Relaxed point defects in Ru3SeS5 (P212121)

Each is one defect in a periodic cell, named by the atoms that it adds and removes. Nearby atoms may have rearranged, and its site needn't be the most stable one. Unless it was free, the lattice is the bulk crystal's, which may come from another functional.

One Ru vacancy (Ru47S80Se16, charge -1, atomic moments summing to 0.9 μB), loosely relaxed in r2SCAN:
143
Lattice="0 11.3826 0 -11.3819 5.6913 0 0 0 17.0771" pbc="T T T"
Ru -5.661 5.681 0.057
Ru -11.356 11.367 0.059
Ru -5.665 11.375 0.061
Ru -11.357 17.059 0.063
S -0.634 2.207 0.63
S -7.875 5.033 0.637
S -2.184 5.032 0.634
S -6.326 7.904 0.638
S -0.635 7.901 0.643
S -7.878 10.724 0.634
S -2.185 10.726 0.634
S -6.326 13.596 0.639
Se -3.497 2.172 2.171
S -5.049 5.024 2.235
Se -9.189 7.864 2.17
Se -3.497 7.863 2.174
S -10.74 10.716 2.235
S -5.05 10.715 2.235
Se -9.189 13.555 2.175
S -10.741 16.407 2.233
Ru -8.522 5.633 2.848
Ru -2.833 5.631 2.848
Ru -8.524 11.323 2.849
Ru -2.835 11.322 2.845
Ru -0.034 2.84 2.854
Ru -5.724 8.531 2.86
Ru -0.034 8.528 2.865
Ru -5.725 14.222 2.86
S -0.638 0.616 3.481
S -2.187 3.477 3.528
S -6.327 6.306 3.484
S -0.637 6.307 3.488
S -7.879 9.169 3.529
S -2.187 9.168 3.532
S -6.328 11.998 3.486
S -7.879 14.86 3.532
S -9.194 6.325 5.002
S -3.5 6.322 5.008
S -10.746 9.157 5.045
S -9.193 12.017 5.009
S -3.504 12.015 5.003
S -5.055 3.462 5.05
S -5.054 9.155 5.05
S -10.746 14.85 5.055
Ru -2.861 2.791 5.682
Ru -11.349 5.691 5.655
Ru -5.66 5.687 5.671
Ru -8.55 8.482 5.684
Ru -2.861 8.481 5.687
Ru -11.349 11.385 5.675
Ru -5.662 11.38 5.676
Ru -8.553 14.174 5.688
S -0.644 2.189 6.289
S -6.339 7.873 6.3
S -0.648 7.875 6.312
S -6.342 13.564 6.304
Se -7.894 5.023 6.361
Se -2.196 5.022 6.363
Se -7.893 10.715 6.366
Se -2.199 10.715 6.355
S -3.511 2.185 7.897
S -5.061 5.061 7.896
S -9.199 7.886 7.898
S -3.51 7.881 7.901
S -10.754 10.762 7.904
S -5.066 10.751 7.903
S -9.21 13.587 7.907
S -10.784 16.486 7.91
Ru -0.031 2.839 8.457
Ru -5.72 8.529 8.476
Ru -0.034 8.544 8.501
Ru -5.72 14.218 8.481
Ru -8.544 5.711 8.598
Ru -2.87 5.699 8.595
Ru -8.567 11.402 8.598
Ru -2.87 11.385 8.574
S -0.652 0.664 9.121
S -2.21 3.473 9.174
S -6.341 6.344 9.165
S -0.659 6.361 9.179
S -7.907 9.177 9.181
S -2.214 9.18 9.185
S -6.355 12.042 9.179
S -7.907 14.866 9.18
Se -5.041 3.515 10.712
Se -10.754 9.169 10.723
Se -5.047 9.208 10.711
Se -10.736 14.964 10.739
S -9.108 6.354 10.768
S -3.484 6.353 10.774
S -3.465 12.022 10.792
S -9.188 12.057 10.777
Ru -2.81 2.846 11.402
Ru -5.69 5.747 11.387
Ru -0.013 5.754 11.385
Ru -8.497 8.539 11.399
Ru -2.827 8.545 11.403
Ru -5.718 11.442 11.388
Ru -8.514 14.244 11.398
S -7.911 5.099 12.007
S -2.21 5.076 12.019
S -7.908 10.774 12.023
S -2.274 10.753 12.041
S -0.675 2.22 12.071
S -6.348 7.906 12.068
S -0.639 7.94 12.059
S -6.355 13.595 12.066
S -5.036 5.056 13.541
S -10.73 10.744 13.543
S -3.486 2.221 13.588
S -9.176 7.908 13.586
S -3.483 7.911 13.59
S -5.05 10.752 13.552
S -9.18 13.612 13.593
S -10.718 16.408 13.569
Ru -5.678 2.902 14.225
Ru -8.572 5.696 14.239
Ru -2.88 5.684 14.214
Ru -11.367 8.586 14.21
Ru -5.675 8.593 14.229
Ru -8.576 11.387 14.216
Ru -2.897 11.375 14.211
Ru -11.362 14.276 14.255
S -2.195 3.499 14.837
S -7.893 9.199 14.836
S -2.2 9.196 14.843
S -7.89 14.895 14.842
Se -0.626 0.633 14.869
Se -6.337 6.362 14.898
Se -0.652 6.351 14.899
Se -6.345 12.053 14.903
S -5.027 3.502 16.434
S -9.166 6.316 16.437
S -3.473 6.318 16.435
S -10.72 9.187 16.43
S -5.029 9.193 16.438
S -9.169 12.01 16.437
S -3.472 12.012 16.435
S -10.723 14.875 16.446
Ru -2.822 2.852 17.018
Ru -8.513 8.543 17.018
Ru -2.825 8.544 17.021
Ru -8.513 14.234 17.023

One Se vacancy (Ru48S80Se15, charge +2), loosely relaxed in r2SCAN:
143
Lattice="0 11.3826 0 -11.3819 5.6913 0 0 0 17.0771" pbc="T T T"
Ru -11.339 5.695 0.069
Ru -5.649 5.676 0.058
Ru -11.346 11.381 0.051
Ru -5.655 11.377 0.058
S -7.85 5.025 0.635
S -2.176 5.039 0.622
S -6.327 7.887 0.614
S -0.632 7.914 0.632
S -7.852 10.734 0.594
S -2.179 10.73 0.632
S -6.315 13.603 0.629
S -0.589 2.215 0.655
Se -3.488 2.168 2.163
S -5.021 5.022 2.225
Se -3.496 7.861 2.173
S -10.758 10.707 2.217
S -5.06 10.718 2.23
Se -9.194 13.552 2.164
S -10.724 16.441 2.236
Ru -2.81 5.62 2.845
Ru -8.528 11.225 2.833
Ru -2.837 11.317 2.848
Ru -0.056 2.853 2.902
Ru -8.473 5.591 2.862
Ru -5.819 8.514 2.856
Ru -0.035 8.531 2.861
Ru -5.726 14.233 2.854
S -0.648 0.618 3.504
S -2.148 3.472 3.521
S -6.314 6.268 3.502
S -0.624 6.321 3.489
S -2.193 9.168 3.53
S -6.322 12.001 3.48
S -7.877 14.888 3.52
S -7.852 9.195 3.555
S -5.044 3.463 5.047
S -9.206 6.298 4.991
S -3.488 6.316 5.011
S -9.196 12.01 5.001
S -3.5 12.012 5.008
S -5.053 9.148 5.056
S -10.778 9.175 5.053
S -10.755 14.847 5.051
Ru -8.562 8.483 5.576
Ru -2.842 2.789 5.674
Ru -11.354 5.689 5.678
Ru -5.652 5.686 5.675
Ru -2.863 8.479 5.682
Ru -11.346 11.387 5.676
Ru -5.661 11.381 5.67
Ru -8.55 14.184 5.664
S -0.642 2.175 6.318
S -6.335 7.869 6.289
S -0.648 7.878 6.305
S -6.331 13.57 6.296
Se -7.883 5.026 6.37
Se -2.193 5.021 6.37
Se -7.894 10.717 6.36
Se -2.204 10.711 6.367
S -3.508 2.19 7.896
S -5.063 5.059 7.906
S -9.198 7.879 7.909
S -3.507 7.878 7.904
S -10.76 10.752 7.906
S -5.068 10.752 7.899
S -9.2 13.572 7.898
S -10.759 16.441 7.905
Ru -0.025 2.831 8.482
Ru -5.726 8.525 8.474
Ru -0.028 8.526 8.481
Ru -5.717 14.218 8.477
Ru -8.564 5.697 8.592
Ru -2.874 5.695 8.599
Ru -8.565 11.384 8.589
Ru -2.877 11.389 8.596
S -0.663 0.651 9.178
S -2.212 3.474 9.18
S -6.352 6.344 9.175
S -0.662 6.346 9.177
S -7.905 9.166 9.174
S -2.215 9.167 9.18
S -6.352 12.035 9.172
S -7.904 14.856 9.177
Se -5.041 3.515 10.713
Se -10.732 9.207 10.718
Se -5.044 9.205 10.713
Se -10.732 14.898 10.715
S -9.178 6.353 10.781
S -3.487 6.354 10.779
S -9.176 12.046 10.777
S -3.487 12.046 10.778
Ru -0.013 0.058 11.389
Ru -2.812 2.851 11.398
Ru -5.707 5.748 11.389
Ru -0.011 5.75 11.387
Ru -8.503 8.541 11.406
Ru -2.816 8.543 11.401
Ru -5.705 11.437 11.387
Ru -8.503 14.232 11.4
S -7.905 5.076 12.029
S -2.21 5.077 12.021
S -7.9 10.763 12.025
S -2.21 10.768 12.022
S -0.659 2.213 12.068
S -6.351 7.902 12.073
S -0.66 7.905 12.067
S -6.347 13.595 12.067
S -5.033 5.057 13.542
S -10.726 10.751 13.543
S -5.035 10.75 13.547
S -10.725 16.441 13.548
S -3.477 2.229 13.588
S -9.181 7.909 13.592
S -3.485 7.921 13.589
S -9.17 13.608 13.589
Ru -5.67 2.902 14.226
Ru -8.569 5.692 14.224
Ru -2.879 5.696 14.214
Ru -11.363 8.594 14.227
Ru -5.686 8.593 14.245
Ru -8.568 11.376 14.229
Ru -2.877 11.384 14.217
Ru -11.364 14.285 14.226
S -2.195 3.511 14.835
S -2.197 9.202 14.837
S -7.885 14.892 14.837
Se -0.641 0.67 14.902
Se -6.334 6.352 14.9
Se -0.646 6.364 14.893
S -7.891 9.2 14.872
Se -6.332 12.054 14.898
S -5.011 3.496 16.432
S -3.465 6.321 16.432
S -10.706 9.215 16.422
S -5.016 9.199 16.443
S -9.166 12.032 16.434
S -3.458 12.014 16.434
S -10.717 14.89 16.438
S -9.159 6.342 16.478
Ru -2.807 2.855 17.017
Ru -2.822 8.548 17.018
Ru -8.49 8.595 16.981
Ru -8.508 14.238 17.018

One Se vacancy (Ru48S80Se15, charge +1, atomic moments summing to 0.9 μB), loosely relaxed in r2SCAN:
143
Lattice="0 11.3826 0 -11.3819 5.6913 0 0 0 17.0771" pbc="T T T"
Ru -11.337 5.697 0.069
Ru -5.647 5.678 0.056
Ru -11.347 11.383 0.053
Ru -5.657 11.378 0.056
S -7.846 5.03 0.64
S -2.171 5.036 0.626
S -6.325 7.892 0.627
S -0.629 7.916 0.637
S -7.857 10.744 0.604
S -2.177 10.729 0.636
S -6.314 13.602 0.632
S -0.584 2.216 0.662
Se -3.487 2.165 2.165
S -5.02 5.017 2.226
Se -3.497 7.86 2.176
S -10.745 10.712 2.225
S -5.06 10.707 2.233
Se -9.188 13.556 2.165
S -10.718 16.446 2.238
Ru -2.805 5.621 2.844
Ru -5.778 8.5 2.842
Ru -8.537 11.271 2.82
Ru -2.833 11.318 2.849
Ru -0.048 2.857 2.91
Ru -8.467 5.608 2.865
Ru -0.031 8.537 2.861
Ru -5.723 14.233 2.852
S -0.642 0.621 3.505
S -2.145 3.471 3.522
S -6.304 6.277 3.496
S -0.623 6.321 3.489
S -7.945 9.104 3.466
S -2.189 9.168 3.531
S -6.332 11.986 3.478
S -7.877 14.897 3.517
S -5.045 3.461 5.045
S -9.201 6.308 4.998
S -3.491 6.315 5.01
S -5.07 9.144 5.044
S -9.195 12.007 4.991
S -3.503 12.009 5.006
S -10.771 9.168 5.067
S -10.751 14.848 5.05
Ru -8.576 8.468 5.631
Ru -2.845 2.786 5.678
Ru -11.354 5.685 5.68
Ru -5.653 5.683 5.674
Ru -2.864 8.475 5.683
Ru -11.349 11.384 5.678
Ru -5.665 11.375 5.667
Ru -8.55 14.182 5.666
S -0.647 2.174 6.318
S -6.347 7.87 6.288
S -0.649 7.877 6.303
Se -7.898 10.704 6.344
S -6.334 13.565 6.292
Se -7.886 5.023 6.367
Se -2.195 5.019 6.367
Se -2.206 10.708 6.365
S -3.511 2.188 7.895
S -5.064 5.059 7.903
S -9.2 7.88 7.899
S -3.513 7.879 7.899
S -5.069 10.749 7.895
S -10.756 10.751 7.904
S -9.2 13.568 7.892
S -10.757 16.44 7.903
Ru -0.028 2.832 8.485
Ru -5.726 8.525 8.476
Ru -0.027 8.525 8.481
Ru -5.718 14.217 8.477
Ru -8.565 5.697 8.595
Ru -2.874 5.698 8.597
Ru -8.565 11.387 8.588
Ru -2.876 11.389 8.595
S -0.663 0.652 9.178
S -2.213 3.476 9.179
S -6.353 6.345 9.175
S -0.661 6.344 9.175
S -7.908 9.166 9.174
S -2.216 9.167 9.179
S -6.352 12.034 9.169
S -7.904 14.857 9.175
Se -5.041 3.516 10.711
Se -10.731 9.208 10.717
Se -5.044 9.206 10.712
Se -10.731 14.899 10.714
S -9.178 6.356 10.78
S -3.488 6.356 10.776
S -9.176 12.046 10.774
S -3.488 12.047 10.776
Ru -0.014 0.059 11.39
Ru -2.812 2.851 11.399
Ru -5.705 5.748 11.391
Ru -0.011 5.751 11.388
Ru -8.503 8.542 11.409
Ru -2.816 8.544 11.401
Ru -5.704 11.439 11.388
Ru -8.503 14.232 11.4
S -7.905 5.077 12.03
S -2.211 5.077 12.021
S -7.899 10.763 12.026
S -2.211 10.769 12.023
S -0.658 2.214 12.07
S -6.351 7.902 12.074
S -0.659 7.906 12.067
S -6.347 13.596 12.067
S -5.032 5.059 13.544
S -10.726 10.752 13.545
S -5.034 10.752 13.548
S -10.724 16.444 13.55
S -3.477 2.229 13.589
S -9.179 7.911 13.595
S -3.485 7.922 13.588
S -9.17 13.61 13.589
Ru -5.669 2.903 14.226
Ru -8.568 5.695 14.223
Ru -2.876 5.696 14.214
Ru -11.361 8.595 14.23
Ru -5.684 8.595 14.245
Ru -8.567 11.38 14.227
Ru -2.875 11.386 14.218
Ru -11.364 14.288 14.225
S -2.193 3.512 14.838
S -2.196 9.204 14.84
S -7.883 14.895 14.839
Se -0.641 0.672 14.906
Se -6.334 6.356 14.903
Se -0.644 6.366 14.897
S -7.89 9.203 14.881
Se -6.331 12.056 14.9
S -5.01 3.498 16.435
S -3.462 6.323 16.434
S -10.705 9.218 16.429
S -5.016 9.198 16.444
S -9.163 12.033 16.433
S -3.458 12.013 16.437
S -10.714 14.892 16.439
S -9.155 6.347 16.482
Ru -2.805 2.854 17.018
Ru -2.817 8.548 17.019
Ru -8.487 8.601 16.99
Ru -8.505 14.243 17.016

One S vacancy (Ru48S79Se16, charge +2), loosely relaxed in r2SCAN:
143
Lattice="0 11.3826 0 -11.3819 5.6913 0 0 0 17.0771" pbc="T T T"
Ru -11.352 5.684 0.055
Ru -5.663 5.679 0.055
Ru -11.35 11.373 0.053
Ru -5.661 11.374 0.055
S -0.629 2.215 0.633
S -7.875 5.036 0.63
S -2.183 5.036 0.629
S -6.32 7.905 0.635
S -0.63 7.907 0.633
S -7.873 10.73 0.631
S -2.184 10.727 0.631
S -6.321 13.597 0.634
Se -3.492 2.172 2.168
S -5.047 5.023 2.23
Se -9.185 7.864 2.177
Se -3.493 7.865 2.167
S -10.739 10.718 2.233
S -5.047 10.717 2.23
Se -9.186 13.557 2.172
S -10.739 16.408 2.234
Ru -2.832 5.634 2.844
Ru -2.831 11.323 2.848
Ru -0.026 2.84 2.863
Ru -8.52 5.634 2.852
Ru -5.719 8.533 2.857
Ru -0.031 8.53 2.86
Ru -8.523 11.325 2.854
Ru -5.72 14.22 2.86
S -0.633 0.612 3.479
S -2.188 3.478 3.524
S -6.319 6.301 3.474
S -0.636 6.304 3.474
S -7.871 9.173 3.528
S -2.185 9.167 3.528
S -6.322 11.997 3.477
S -7.875 14.856 3.529
S -5.053 3.451 5.045
S -9.187 6.306 4.995
S -3.502 6.319 4.996
S -5.053 9.155 5.026
S -9.196 12.006 4.997
S -3.497 12.013 5.001
S -10.751 14.837 5.05
S -10.749 9.155 5.052
Ru -2.858 2.788 5.689
Ru -11.347 5.681 5.673
Ru -5.657 5.677 5.67
Ru -2.87 8.478 5.692
Ru -11.351 11.38 5.674
Ru -5.652 11.373 5.674
Ru -8.554 14.159 5.707
Ru -8.551 8.465 5.77
S -0.654 2.183 6.288
S -6.291 7.845 6.282
S -0.653 7.871 6.298
S -6.327 13.558 6.3
Se -7.884 5.021 6.364
Se -2.209 5.025 6.356
Se -7.882 10.729 6.384
Se -2.198 10.712 6.358
S -9.278 7.797 7.809
S -3.5 2.187 7.898
S -5.071 5.04 7.89
S -3.524 7.874 7.895
S -5.04 10.741 7.87
S -10.764 10.795 7.88
S -9.21 13.561 7.892
S -10.764 16.432 7.898
Ru -5.643 8.496 8.415
Ru -11.324 8.526 8.465
Ru -0.021 8.522 8.483
Ru -5.711 14.216 8.481
Ru -2.892 5.711 8.595
Ru -8.565 5.798 8.599
Ru -2.87 11.395 8.596
Ru -8.626 11.488 8.59
S -0.654 0.653 9.175
S -2.222 3.48 9.182
S -0.688 6.349 9.179
S -6.325 6.357 9.181
S -2.216 9.175 9.192
S -6.366 12.021 9.181
S -7.889 14.862 9.191
Se -5.04 3.511 10.717
Se -10.706 9.221 10.726
Se -5.084 9.203 10.691
Se -10.738 14.899 10.719
S -9.195 6.362 10.819
S -3.493 6.355 10.785
S -3.491 12.045 10.777
S -9.212 12.083 10.778
Ru -0.017 0.061 11.381
Ru -2.81 2.851 11.399
Ru -5.709 5.744 11.391
Ru -0.023 5.758 11.38
Ru -2.827 8.545 11.401
Ru -5.719 11.433 11.377
Ru -8.505 14.241 11.404
Ru -8.509 8.492 11.492
S -7.898 5.063 12.026
S -2.217 5.077 12.025
S -7.9 10.757 12.006
S -2.223 10.769 12.024
S -0.665 2.213 12.059
S -6.35 7.881 12.103
S -0.675 7.91 12.07
S -6.35 13.593 12.07
S -5.038 10.75 13.545
S -10.729 10.76 13.543
S -10.731 16.443 13.546
S -3.483 2.228 13.592
S -5.035 5.057 13.551
S -9.178 7.915 13.583
S -3.483 7.919 13.594
S -9.176 13.612 13.594
Ru -5.677 2.903 14.222
Ru -8.57 5.702 14.208
Ru -2.878 5.692 14.214
Ru -11.355 8.594 14.208
Ru -5.672 8.592 14.229
Ru -8.569 11.39 14.21
Ru -2.88 11.387 14.211
Ru -11.369 14.287 14.221
S -2.196 3.508 14.838
S -7.879 9.211 14.847
S -2.201 9.202 14.838
S -7.89 14.894 14.84
Se -0.647 0.672 14.898
Se -6.337 6.36 14.905
Se -0.648 6.363 14.901
Se -6.336 12.054 14.899
S -5.026 3.499 16.438
S -9.163 6.324 16.44
S -3.47 6.319 16.438
S -10.715 9.195 16.437
S -5.026 9.193 16.443
S -9.159 12.013 16.435
S -3.469 12.011 16.438
S -10.719 14.883 16.438
Ru -2.816 2.854 17.016
Ru -8.507 8.548 17.019
Ru -2.818 8.546 17.017
Ru -8.509 14.238 17.018

One S vacancy (Ru48S79Se16, charge +1, atomic moments summing to 0.9 μB), loosely relaxed in r2SCAN:
143
Lattice="0 11.3826 0 -11.3819 5.6913 0 0 0 17.0771" pbc="T T T"
Ru -11.352 5.684 0.056
Ru -5.663 5.679 0.054
Ru -11.351 11.373 0.052
Ru -5.661 11.373 0.054
S -0.628 2.215 0.637
S -7.875 5.036 0.633
S -2.182 5.035 0.632
S -6.32 7.905 0.634
S -0.63 7.906 0.635
S -7.873 10.728 0.631
S -2.183 10.726 0.632
S -6.321 13.596 0.636
Se -3.492 2.173 2.17
S -5.046 5.023 2.232
Se -9.182 7.865 2.176
Se -3.491 7.864 2.169
S -10.737 10.717 2.233
S -5.046 10.717 2.23
Se -9.185 13.557 2.173
S -10.738 16.409 2.237
Ru -2.83 5.631 2.845
Ru -8.521 11.325 2.848
Ru -2.83 11.323 2.848
Ru -0.025 2.84 2.862
Ru -8.519 5.632 2.852
Ru -5.718 8.533 2.851
Ru -0.03 8.531 2.861
Ru -5.721 14.221 2.859
S -0.63 0.614 3.485
S -2.182 3.476 3.527
S -6.321 6.302 3.475
S -0.633 6.305 3.477
S -7.871 9.172 3.529
S -2.183 9.168 3.529
S -6.323 11.998 3.479
S -7.875 14.859 3.533
S -5.052 3.452 5.048
S -9.184 6.321 5.011
S -3.501 6.319 4.998
S -5.05 9.156 5.026
S -9.193 12.008 4.999
S -3.495 12.013 5.002
S -10.738 9.154 5.055
S -10.747 14.842 5.053
Ru -2.858 2.788 5.686
Ru -11.342 5.688 5.679
Ru -5.656 5.678 5.668
Ru -8.535 8.48 5.721
Ru -2.868 8.48 5.69
Ru -11.351 11.383 5.675
Ru -5.653 11.376 5.672
Ru -8.553 14.16 5.703
S -0.64 2.185 6.302
S -6.3 7.85 6.27
S -0.652 7.873 6.3
S -6.331 13.557 6.3
Se -7.886 5.021 6.372
Se -2.206 5.024 6.357
Se -7.886 10.721 6.379
Se -2.194 10.714 6.36
S -3.506 2.188 7.896
S -5.071 5.039 7.89
S -9.195 7.881 7.891
S -3.53 7.874 7.893
S -5.045 10.739 7.868
S -10.777 10.788 7.886
S -9.211 13.556 7.895
S -10.751 16.447 7.902
Ru -5.654 8.494 8.407
Ru -11.374 8.542 8.481
Ru -0.025 8.524 8.485
Ru -5.716 14.211 8.481
Ru -8.552 5.743 8.613
Ru -2.895 5.711 8.594
Ru -2.873 11.393 8.595
Ru -8.633 11.475 8.587
S -0.655 0.665 9.172
S -2.214 3.481 9.176
S -6.337 6.351 9.175
S -0.69 6.354 9.179
S -2.217 9.179 9.189
S -6.373 12.018 9.179
S -7.895 14.866 9.191
Se -5.041 3.509 10.713
Se -10.712 9.216 10.717
Se -5.089 9.201 10.684
Se -10.739 14.9 10.717
S -9.191 6.348 10.811
S -3.497 6.356 10.781
S -3.494 12.046 10.774
S -9.215 12.079 10.773
Ru -0.018 0.059 11.384
Ru -2.813 2.851 11.398
Ru -5.707 5.742 11.391
Ru -0.023 5.757 11.384
Ru -2.83 8.546 11.399
Ru -5.721 11.431 11.377
Ru -8.508 14.234 11.405
Ru -8.513 8.485 11.482
S -7.9 5.06 12.028
S -2.218 5.076 12.023
S -7.902 10.751 12.003
S -2.224 10.77 12.022
S -0.664 2.213 12.06
S -6.353 7.878 12.097
S -0.677 7.91 12.067
S -6.352 13.591 12.069
S -5.036 5.055 13.548
S -5.038 10.748 13.542
S -10.728 10.757 13.541
S -10.732 16.442 13.545
S -3.483 2.227 13.589
S -9.178 7.913 13.575
S -3.486 7.918 13.59
S -9.179 13.61 13.592
Ru -5.676 2.901 14.224
Ru -8.57 5.7 14.209
Ru -2.879 5.693 14.213
Ru -11.356 8.593 14.211
Ru -5.674 8.592 14.226
Ru -8.569 11.388 14.209
Ru -2.881 11.387 14.211
Ru -11.372 14.286 14.222
S -2.196 3.508 14.838
S -7.88 9.209 14.844
S -2.202 9.201 14.838
S -7.891 14.892 14.84
Se -0.647 0.671 14.899
Se -6.336 6.359 14.904
Se -0.648 6.362 14.9
Se -6.337 12.052 14.897
S -5.025 3.499 16.439
S -9.163 6.324 16.438
S -3.47 6.319 16.437
S -10.714 9.194 16.436
S -5.026 9.192 16.44
S -9.159 12.012 16.434
S -3.47 12.012 16.437
S -10.719 14.883 16.437
Ru -2.814 2.853 17.015
Ru -8.507 8.547 17.015
Ru -2.818 8.545 17.017
Ru -8.508 14.238 17.018

One interstitial Ru atom (Ru49S80Se16, charge +2), relaxed in r2SCAN:
145
Lattice="0 11.3826 0 -11.3819 5.6913 0 0 0 17.0771" pbc="T T T"
Ru -0.242 5.943 0.011
Ru -11.352 5.681 0.056
Ru -5.666 5.666 0.054
Ru -5.587 11.351 0.058
Ru -9.539 10.481 0.541
S -2.177 10.75 0.63
S -6.319 13.58 0.634
S -0.637 2.203 0.652
S -7.859 5.002 0.655
S -2.255 5.088 0.669
S -6.233 7.818 0.68
S -0.706 8.005 0.656
S -7.431 10.477 0.876
Se -3.483 2.184 2.174
S -5.058 5.011 2.244
Se -9.163 7.801 2.212
Se -3.484 7.873 2.186
Se -9.185 13.535 2.171
S -10.732 16.4 2.237
S -4.958 10.703 2.271
S -10.841 10.757 2.306
Ru -0.028 2.846 2.847
Ru -8.52 5.599 2.863
Ru -2.863 5.648 2.872
Ru -5.694 8.504 2.882
Ru -0.046 8.538 2.866
Ru -8.472 11.272 2.874
Ru -2.808 11.334 2.855
Ru -5.726 14.205 2.858
S -0.615 0.62 3.493
S -2.191 3.483 3.543
S -6.323 6.283 3.503
S -2.184 9.184 3.549
S -6.29 11.991 3.51
S -7.877 14.829 3.534
S -0.723 6.366 3.578
S -7.858 9.116 3.582
S -9.19 6.306 5.026
S -3.516 6.326 5.034
S -9.208 12.021 5.025
S -3.491 12.016 5.019
S -5.057 3.455 5.057
S -5.051 9.15 5.075
S -10.752 9.155 5.067
S -10.748 14.846 5.062
Ru -2.86 2.789 5.691
Ru -11.347 5.69 5.68
Ru -5.663 5.681 5.684
Ru -8.552 8.471 5.696
Ru -2.863 8.486 5.698
Ru -11.369 11.393 5.703
Ru -5.658 11.377 5.681
Ru -8.556 14.162 5.685
S -0.649 2.183 6.306
S -6.341 7.862 6.314
S -0.654 7.881 6.32
S -6.339 13.562 6.306
Se -7.892 5.009 6.371
Se -2.21 5.022 6.38
Se -7.89 10.705 6.366
Se -2.198 10.716 6.372
S -3.513 2.192 7.904
S -5.071 5.061 7.906
S -9.207 7.881 7.911
S -3.513 7.884 7.907
S -10.758 10.75 7.91
S -5.069 10.752 7.908
S -9.205 13.574 7.903
S -10.761 16.444 7.903
Ru -0.031 2.839 8.483
Ru -5.723 8.526 8.481
Ru -0.031 8.531 8.481
Ru -5.722 14.219 8.48
Ru -8.57 5.7 8.595
Ru -2.881 5.701 8.601
Ru -8.57 11.392 8.593
Ru -2.88 11.394 8.597
S -0.669 0.659 9.167
S -2.22 3.479 9.177
S -6.358 6.346 9.173
S -0.668 6.349 9.175
S -7.909 9.167 9.175
S -2.22 9.172 9.175
S -6.356 12.039 9.171
S -7.907 14.86 9.169
Se -5.051 3.519 10.709
Se -10.735 9.216 10.71
Se -5.048 9.214 10.707
Se -10.735 14.909 10.701
S -9.185 6.36 10.766
S -3.498 6.361 10.77
S -9.184 12.051 10.77
S -3.494 12.053 10.772
Ru -0.017 0.067 11.377
Ru -2.824 2.859 11.395
Ru -5.715 5.751 11.383
Ru -0.023 5.758 11.391
Ru -8.507 8.542 11.394
Ru -2.822 8.55 11.392
Ru -5.712 11.444 11.386
Ru -8.51 14.239 11.388
S -0.672 2.22 12.04
S -7.907 5.08 12.007
S -2.227 5.086 12.01
S -0.669 7.921 12.045
S -7.902 10.767 12.009
S -2.219 10.774 12.008
S -6.352 7.906 12.054
S -6.358 13.597 12.062
S -5.059 5.045 13.532
S -10.743 10.764 13.541
S -5.045 10.759 13.539
S -9.195 13.63 13.548
S -10.725 16.456 13.523
S -3.488 2.235 13.58
S -9.163 7.913 13.568
S -3.499 7.93 13.569
Ru -5.685 2.892 14.227
Ru -8.57 5.684 14.208
Ru -2.915 5.704 14.19
Ru -11.363 8.591 14.205
Ru -5.675 8.596 14.215
Ru -0.005 8.63 14.195
Ru -8.614 11.408 14.188
Ru -2.88 11.399 14.203
S -2.204 3.528 14.825
Se -0.749 6.445 14.83
S -7.865 9.187 14.808
S -2.213 9.225 14.823
S -7.895 14.886 14.821
Se -0.647 0.665 14.878
Se -6.339 6.351 14.888
Se -6.353 12.041 14.904
S -10.609 8.938 16.318
S -9.391 12.21 16.252
S -5.031 3.482 16.432
S -9.148 6.23 16.426
S -3.524 6.331 16.423
S -4.993 9.184 16.407
S -3.427 12.048 16.411
S -10.731 14.929 16.413
Ru -2.793 2.877 17.012
Ru -8.381 8.386 17.043
Ru -2.825 8.582 17.014
Ru -8.527 14.238 17.005
